Relaxed surfaces of RuFe4Si5 (P4/mmm)

Miller indices refer to the conventional cell with roughly a = 2.8 Å, c = 13.8 Å. A slab's termination, or an adsorbate's site, needn't be the most stable one. Unless it was free, the lattice is the bulk crystal's, which may come from another functional.

A (110) slab (24 Fe, 6 Ru and 30 Si atoms), relaxed in r2SCAN:
60
Lattice="3.9229 0 0 0 13.8192 0 0 0 24.2272" pbc="T T F"
Ru 1.961 0 7.078
Si 0 1.591 7.093
Si 0 12.228 7.093
Si 0 4.235 7.203
Si 0 6.91 7.241
Si 0 9.584 7.203
Fe 1.961 2.899 7.31
Fe 1.961 10.921 7.31
Fe 1.961 5.566 7.373
Fe 1.961 8.253 7.373
Ru 0 0 9.106
Si 1.961 1.483 9.069
Si 1.961 12.336 9.069
Fe 0 2.826 9.23
Si 1.961 4.195 9.203
Si 1.961 6.91 9.223
Si 1.961 9.625 9.203
Fe 0 10.993 9.23
Fe 0 5.548 9.278
Fe 0 8.271 9.278
Ru 1.961 0 11.107
Si 0 1.494 11.115
Fe 1.961 2.822 11.146
Si 0 4.181 11.147
Si 0 9.639 11.147
Fe 1.961 10.998 11.146
Si 0 12.325 11.115
Fe 1.961 5.544 11.165
Si 0 6.91 11.155
Fe 1.961 8.275 11.165
Ru 0 0 13.12
Si 1.961 1.494 13.112
Fe 0 2.822 13.081
Si 1.961 4.181 13.08
Fe 0 5.544 13.063
Si 1.961 6.91 13.072
Fe 0 8.275 13.063
Si 1.961 9.639 13.08
Fe 0 10.998 13.081
Si 1.961 12.325 13.112
Fe 1.961 5.548 14.949
Fe 1.961 8.271 14.949
Fe 1.961 2.826 14.997
Si 0 4.195 15.024
Si 0 6.91 15.004
Si 0 9.625 15.024
Fe 1.961 10.993 14.997
Ru 1.961 0 15.121
Si 0 1.483 15.159
Si 0 12.336 15.159
Fe 0 2.899 16.917
Fe 0 5.566 16.854
Fe 0 8.253 16.854
Fe 0 10.921 16.917
Si 1.961 4.235 17.024
Si 1.961 6.91 16.986
Si 1.961 9.584 17.024
Ru 0 0 17.15
Si 1.961 1.591 17.134
Si 1.961 12.228 17.134

A (105) slab (24 Fe, 6 Ru and 30 Si atoms), relaxed in r2SCAN:
60
Lattice="2.7739 0 0 0 19.5788 0 0 0 24.3937" pbc="T T F"
Si 1.387 7.69 7.07
Ru 0 9.827 7.231
Si 1.387 11.86 7.243
Si 1.387 3.771 7.261
Fe 0 5.725 7.317
Si 1.387 15.657 7.35
Fe 0 1.83 7.434
Fe 0 13.743 7.444
Si 1.387 19.487 7.35
Fe 0 17.566 7.475
Si 1.387 5.723 9.132
Ru 0 7.828 9.227
Si 1.387 9.864 9.207
Si 1.387 1.83 9.271
Fe 0 3.776 9.291
Fe 0 11.769 9.308
Si 1.387 13.707 9.283
Si 1.387 17.557 9.318
Fe 0 15.631 9.378
Fe 0 19.479 9.375
Fe 0 1.823 11.237
Si 1.387 3.757 11.156
Ru 0 5.837 11.2
Si 1.387 7.894 11.243
Fe 0 9.811 11.204
Si 1.387 11.74 11.2
Fe 0 13.671 11.235
Si 1.387 15.61 11.248
Fe 0 17.542 11.276
Si 1.387 19.467 11.257
Si 1.387 9.795 13.137
Fe 0 11.719 13.118
Si 1.387 13.651 13.146
Si 1.387 1.789 13.15
Ru 0 3.846 13.194
Si 1.387 5.926 13.238
Fe 0 7.859 13.157
Fe 0 15.591 13.159
Si 1.387 17.522 13.194
Fe 0 19.451 13.19
Fe 0 9.782 15.019
Fe 0 13.631 15.016
Fe 0 5.907 15.103
Si 1.387 7.853 15.122
Si 1.387 11.705 15.076
Si 1.387 15.555 15.111
Fe 0 17.493 15.086
Ru 0 1.855 15.167
Si 1.387 19.397 15.187
Si 1.387 3.96 15.262
Fe 0 11.695 16.919
Fe 0 15.518 16.949
Fe 0 7.853 16.96
Si 1.387 9.775 17.043
Si 1.387 13.604 17.044
Fe 0 3.958 17.076
Si 1.387 5.912 17.133
Si 1.387 17.402 17.15
Ru 0 19.434 17.162
Si 1.387 1.993 17.324

A (111) slab (24 Fe, 6 Ru and 30 Si atoms), relaxed in r2SCAN with the first 22 atoms held:
60
Lattice="3.9229 0 0 1.9614 13.9577 0 0 0 25.8834" pbc="T T F"
Si 1.961 0.946 10.906
Fe 3.923 2.273 11.094
Si 1.961 3.617 11.285
Fe 3.923 4.952 11.474
Si 1.961 6.29 11.664
Fe 3.923 7.628 11.854
Si 1.961 8.963 12.043
Fe 3.923 10.306 12.234
Si 1.961 11.634 12.422
Ru 3.923 13.131 12.635
Si 3.923 0.67 12.847
Fe 1.961 1.998 13.036
Si 3.923 3.341 13.227
Fe 1.961 4.676 13.416
Si 3.923 6.014 13.606
Fe 1.961 7.352 13.796
Si 3.923 8.687 13.985
Fe 1.961 10.03 14.176
Si 3.923 11.358 14.364
Ru 1.961 12.855 14.577
Si 1.961 0.395 14.789
Fe 3.923 1.722 14.978
Fe 3.923 2.992 7.378
Si 1.961 4.193 7.46
Fe 3.923 5.553 7.752
Si 1.961 6.893 7.804
Fe 3.923 8.2 8.118
Si 1.961 9.514 8.114
Fe 3.923 10.795 8.447
Si 1.961 12.107 8.418
Ru 3.923 13.678 8.652
Si 3.923 1.262 8.871
Fe 1.961 2.536 9.222
Si 3.923 3.905 9.388
Fe 1.961 5.241 9.618
Si 3.923 6.594 9.753
Fe 1.961 7.918 10.005
Si 3.923 9.261 10.128
Fe 1.961 10.618 10.36
Si 3.923 11.957 10.391
Ru 1.961 13.448 10.658
Si 1.961 3.074 15.168
Fe 3.923 4.403 15.291
Si 1.961 5.741 15.541
Fe 3.923 7.089 15.656
Si 1.961 8.423 15.907
Fe 3.923 9.787 16.053
Si 1.961 11.101 16.388
Ru 3.923 12.567 16.553
Fe 1.961 1.429 16.884
Si 3.923 0.149 16.973
Si 3.923 2.756 17.153
Fe 1.961 4.134 17.181
Si 3.923 5.488 17.483
Fe 1.961 6.83 17.543
Si 3.923 8.115 17.898
Fe 1.961 9.437 17.939
Si 3.923 10.669 18.349
Ru 1.961 12.241 18.569
Si 3.923 13.799 18.637

A (112) slab (24 Fe, 6 Ru and 30 Si atoms), relaxed in r2SCAN:
60
Lattice="3.9229 0 0 0 14.3652 0 0 0 26.8023" pbc="T T F"
Si 0 1.248 7.261
Fe 1.961 2.349 7.751
Si 0 3.667 7.955
Fe 1.961 4.844 8.506
Ru 0 13.549 8.567
Si 0 6.165 8.731
Si 1.961 0.435 9.029
Fe 1.961 7.403 9.234
Si 0 8.721 9.439
Fe 0 1.741 9.546
Si 1.961 3.022 9.905
Fe 1.961 9.957 9.919
Si 0 11.276 9.961
Fe 0 4.298 10.327
Ru 1.961 12.732 10.466
Si 1.961 5.608 10.643
Si 0 14.204 10.884
Fe 0 6.896 11.068
Fe 1.961 1.12 11.326
Si 1.961 8.203 11.379
Si 0 2.436 11.733
Fe 0 9.513 11.795
Si 1.961 10.789 12.033
Fe 1.961 3.734 12.125
Ru 0 12.26 12.441
Si 0 5.053 12.486
Si 1.961 13.649 12.776
Fe 1.961 6.351 12.871
Fe 0 0.588 13.173
Si 0 7.677 13.238
Si 1.961 1.867 13.564
Fe 1.961 8.956 13.629
Fe 0 3.193 13.931
Si 0 10.261 14.027
Si 1.961 4.492 14.316
Ru 1.961 11.65 14.361
Fe 0 5.81 14.677
Si 0 13.121 14.77
Fe 1.961 0.031 15.007
Si 1.961 7.109 15.07
Si 0 1.341 15.423
Fe 0 8.424 15.477
Fe 1.961 2.648 15.734
Si 1.961 9.705 15.919
Si 0 3.936 16.159
Ru 0 11.178 16.336
Fe 1.961 5.246 16.475
Si 1.961 12.634 16.841
Si 0 6.523 16.897
Fe 0 13.953 16.884
Fe 1.961 7.803 17.256
Si 1.961 0.823 17.363
Fe 0 2.141 17.569
Si 0 9.109 17.773
Si 1.961 3.38 18.071
Ru 1.961 10.36 18.235
Fe 0 4.7 18.296
Si 1.961 5.877 18.848
Fe 0 7.196 19.052
Si 1.961 8.296 19.542
